Relaxed surfaces of Sr2NdSbO6 (P21/c)

Miller indices refer to the conventional cell with roughly a = 5.9 Å, b = 6.0 Å, c = 10.2 Å, beta = 125.0°. A slab's termination, or an adsorbate's site, needn't be the most stable one. Unless it was free, the lattice is the bulk crystal's, which may come from another functional.

A (001) slab (4 Nd, 24 O, 4 Sb and 8 Sr atoms), relaxed in r2SCAN with the first 18 atoms held:
40
Lattice="5.8843 0 0 0 5.9993 0 0 0 30.8042" pbc="T T F"
Sr 0.138 2.75 12.134
Sr 2.948 5.749 12.133
O 5.428 0.188 12.315
O 1.169 4.368 13.8
O 1.681 1.136 13.851
Sb 0.087 0 14.23
Nd 3.029 3 14.23
O 4.376 4.863 14.608
O 4.888 1.631 14.66
O 0.629 5.811 16.145
Sr 3.109 0.25 16.326
Sr 0.035 3.25 16.326
O 2.515 2.812 16.507
O 4.652 1.863 18.044
O 4.14 4.631 17.992
Nd 0.115 0 18.422
Sb 3.058 3 18.422
O 1.463 4.136 18.8
O 0.592 5.721 7.819
Sr 2.872 0.301 8.096
O 2.571 2.781 8.083
Sr 0.215 3.339 8.103
O 4.032 4.707 9.629
O 4.706 1.971 9.681
Nd 0.033 0.031 10.003
Sb 3.036 3.016 9.999
O 2.003 1.313 10.382
O 1.365 4.075 10.356
O 3.515 3.187 11.937
O 1.978 1.371 18.857
O 3.554 3.156 20.419
O 5.44 0.195 20.601
Sr 0.217 2.819 20.602
Sr 2.988 5.764 20.574
O 1.628 1.238 22.205
O 1.365 4.522 22.212
Sb 0.083 0.008 22.439
Nd 3.174 2.957 22.693
O 4.548 4.768 22.85
O 4.923 1.549 22.985

A (11-1) slab (6 Nd, 36 O, 6 Sb and 12 Sr atoms), relaxed in r2SCAN with the first 20 atoms held:
60
Lattice="8.3849 0 0 0.0405 8.4033 0 0 0 26.7539" pbc="T T F"
O 3.866 0.144 12.018
Sr 2.156 2.03 11.961
O 8.023 3.634 12
Sr 2.178 6.324 12.055
O 4.641 3.65 12.348
Sr 6.369 5.874 12.311
O 0.483 0.16 12.366
Sr 6.35 1.765 12.405
O 6.567 7.922 13.774
O 3.851 5.882 13.916
O 0.468 6.229 13.939
O 2.355 3.452 14.037
Nd 0.081 3.957 14.284
Sb 4.273 3.957 14.284
Sb 0.101 8.159 14.284
Nd 4.294 8.159 14.284
O 6.192 4.462 14.53
O 8.078 1.685 14.628
O 4.696 2.033 14.651
O 2.02 8.396 14.793
O 3.719 4.261 7.842
O 7.869 8.062 7.871
Sr 2.108 2.477 8.007
Sr 2.254 6.107 8.021
O 0.494 4.405 8.14
O 4.602 7.936 8.141
Sr 6.226 1.487 8.175
Sr 6.422 6.139 8.262
O 6.542 3.706 9.491
O 3.766 1.744 9.701
O 0.48 2.105 9.782
O 2.343 7.678 9.877
Nd 4.318 4.015 10.046
Sb 0.043 4.031 10.054
Nd 0.094 8.244 10.051
Sb 4.252 8.221 10.075
O 6.13 0.355 10.35
O 8.009 5.956 10.379
O 4.717 6.298 10.422
O 1.986 4.318 10.518
Sr 2.199 6.199 16.209
O 3.925 4.248 16.301
O 8.114 7.762 16.272
Sr 2.168 1.96 16.367
O 4.697 7.698 16.442
O 0.582 4.278 16.476
Sr 6.369 1.679 16.589
Sr 6.389 5.901 16.655
O 4.127 1.637 18.039
O 0.165 1.958 18.026
O 6.541 3.766 18.098
O 2.375 7.997 18.091
Sb 0.126 3.911 18.309
Sb 4.321 8.088 18.283
Nd 0.09 8.06 18.536
Nd 4.166 3.95 18.566
O 8.252 5.799 18.674
O 6.2 8.371 18.694
O 4.412 6.208 18.751
O 1.93 3.848 18.973

A (10-1) slab (4 Nd, 24 O, 4 Sb and 8 Sr atoms), relaxed in r2SCAN:
40
Lattice="5.9993 0 0 0 8.3849 0 0 0 27.0365" pbc="T T F"
O 0.738 4.125 8.1
O 1.185 0.032 8.429
O 3.286 6.528 8.61
Nd 2.729 4.243 8.931
Sr 5.856 6.253 8.893
Sr 5.834 2.067 8.994
O 3.213 1.902 9.149
Sb 2.887 8.33 9.29
O 4.722 8.248 10.069
O 4.741 4.54 10.494
O 1.658 4.653 10.888
O 2.162 8.139 11.066
O 0.266 2.298 11.446
Nd 0.022 0.041 12.011
Sb 0.02 4.212 11.981
Sr 2.831 2.13 12.122
Sr 3.257 6.135 12.059
O 5.849 6.145 12.511
O 4.451 3.759 13.169
O 4.278 0.438 13.513
O 1.278 3.856 13.523
O 1.451 0.535 13.867
O 2.849 6.533 14.526
Sr 5.83 2.164 14.915
Nd 3.021 4.253 15.026
Sr 0.258 6.543 14.978
Sb 3.02 0.081 15.055
O 3.265 1.996 15.591
O 5.162 4.539 15.971
O 4.658 8.025 16.149
O 1.741 8.139 16.542
O 1.722 4.431 16.967
Sb 5.886 4.349 17.746
O 0.213 2.391 17.887
Sr 2.834 2.227 18.043
Nd 5.729 0.05 18.105
Sr 2.856 6.425 18.143
O 0.286 6.151 18.426
O 4.184 4.262 18.607
O 3.738 0.168 18.936

A (010) slab (4 Nd, 24 O, 4 Sb and 8 Sr atoms), relaxed in r2SCAN:
40
Lattice="5.8843 0 0 -0.0577 8.3847 0 0 0 27.2557" pbc="T T F"
O 3.733 0.052 8.143
O 4.12 4.024 8.338
O 0.463 2.341 8.864
Nd 5.728 0.091 8.969
Sr 3 6.282 8.962
Sr 2.897 2.053 9.234
O 5.617 6.127 9.214
Sb 5.744 4.144 9.325
O 1.652 4.469 10.101
O 1.742 7.981 10.502
O 4.618 0.337 10.976
O 4.955 3.89 11.06
O 2.444 1.929 11.897
Sr 0.045 6.399 11.859
Sb 2.94 0.009 12.073
Nd 2.885 4.174 12.118
O 3.402 6.463 12.22
Sr 5.827 2.026 12.452
O 1.297 8.053 13.267
O 1.095 4.614 13.555
O 4.066 0.421 13.701
O 4.268 3.861 13.989
Sr 2.856 6.219 14.803
O 0.489 2.271 15.036
Nd 5.798 8.366 15.138
Sb 5.854 4.202 15.182
Sr 3.016 2.207 15.397
O 5.357 6.121 15.359
O 1.984 8.082 16.195
O 1.647 4.529 16.28
O 4.713 3.788 16.754
O 4.623 0.276 17.154
Sb 2.773 8.337 17.931
O 2.704 1.935 18.041
Sr 5.81 6.245 18.022
Sr 0.086 2.09 18.294
Nd 2.757 4.283 18.286
O 3.376 6.533 18.391
O 1.149 8.217 18.918
O 0.762 4.245 19.113

A (001) slab (6 Nd, 36 O, 6 Sb and 12 Sr atoms), relaxed in r2SCAN with the first 25 atoms held:
60
Lattice="5.8843 0 0 0 5.9993 0 0 0 39.1889" pbc="T T F"
O 4.376 4.863 14.608
O 4.888 1.631 14.66
O 0.629 5.811 16.145
Sr 3.109 0.25 16.326
Sr 0.035 3.25 16.326
O 2.515 2.812 16.507
O 4.652 1.863 18.044
O 4.14 4.631 17.992
Nd 0.115 0 18.422
Sb 3.058 3 18.422
O 1.463 4.136 18.8
O 1.975 1.368 18.852
O 3.6 3.188 20.337
Sr 0.196 2.75 20.518
Sr 3.006 5.749 20.518
O 5.486 0.188 20.699
O 1.739 1.136 22.236
O 1.227 4.368 22.184
Sb 0.144 0 22.614
Nd 3.086 3 22.614
O 4.946 1.631 23.044
O 4.434 4.863 22.992
O 0.687 5.811 24.529
Sr 3.167 0.25 24.711
Sr 0.093 3.25 24.71
O 0.595 5.72 7.825
Sr 2.875 0.296 8.102
O 2.578 2.778 8.085
Sr 0.22 3.335 8.107
O 4.036 4.705 9.635
O 4.712 1.97 9.687
Nd 0.038 0.029 10.008
Sb 3.04 3.012 10.001
O 2.01 1.308 10.383
O 1.368 4.071 10.357
O 3.517 3.186 11.938
Sr 0.131 2.751 12.135
Sr 2.955 5.739 12.139
O 5.436 0.19 12.324
O 1.17 4.365 13.8
O 1.686 1.135 13.851
Sb 0.088 0 14.23
Nd 3.029 2.998 14.229
O 2.572 2.836 24.902
O 4.702 1.884 26.43
O 4.189 4.628 26.439
Nd 0.183 0.027 26.768
Sb 3.104 2.998 26.843
O 2.041 1.359 27.225
O 1.517 4.141 27.228
O 3.596 3.123 28.825
O 5.513 0.205 28.966
Sr 0.253 2.84 29.009
Sr 3.054 5.756 28.958
O 1.677 1.245 30.588
O 1.432 4.527 30.612
Sb 0.14 0.008 30.808
Nd 3.22 2.947 31.095
O 4.61 4.749 31.187
O 4.968 1.53 31.381
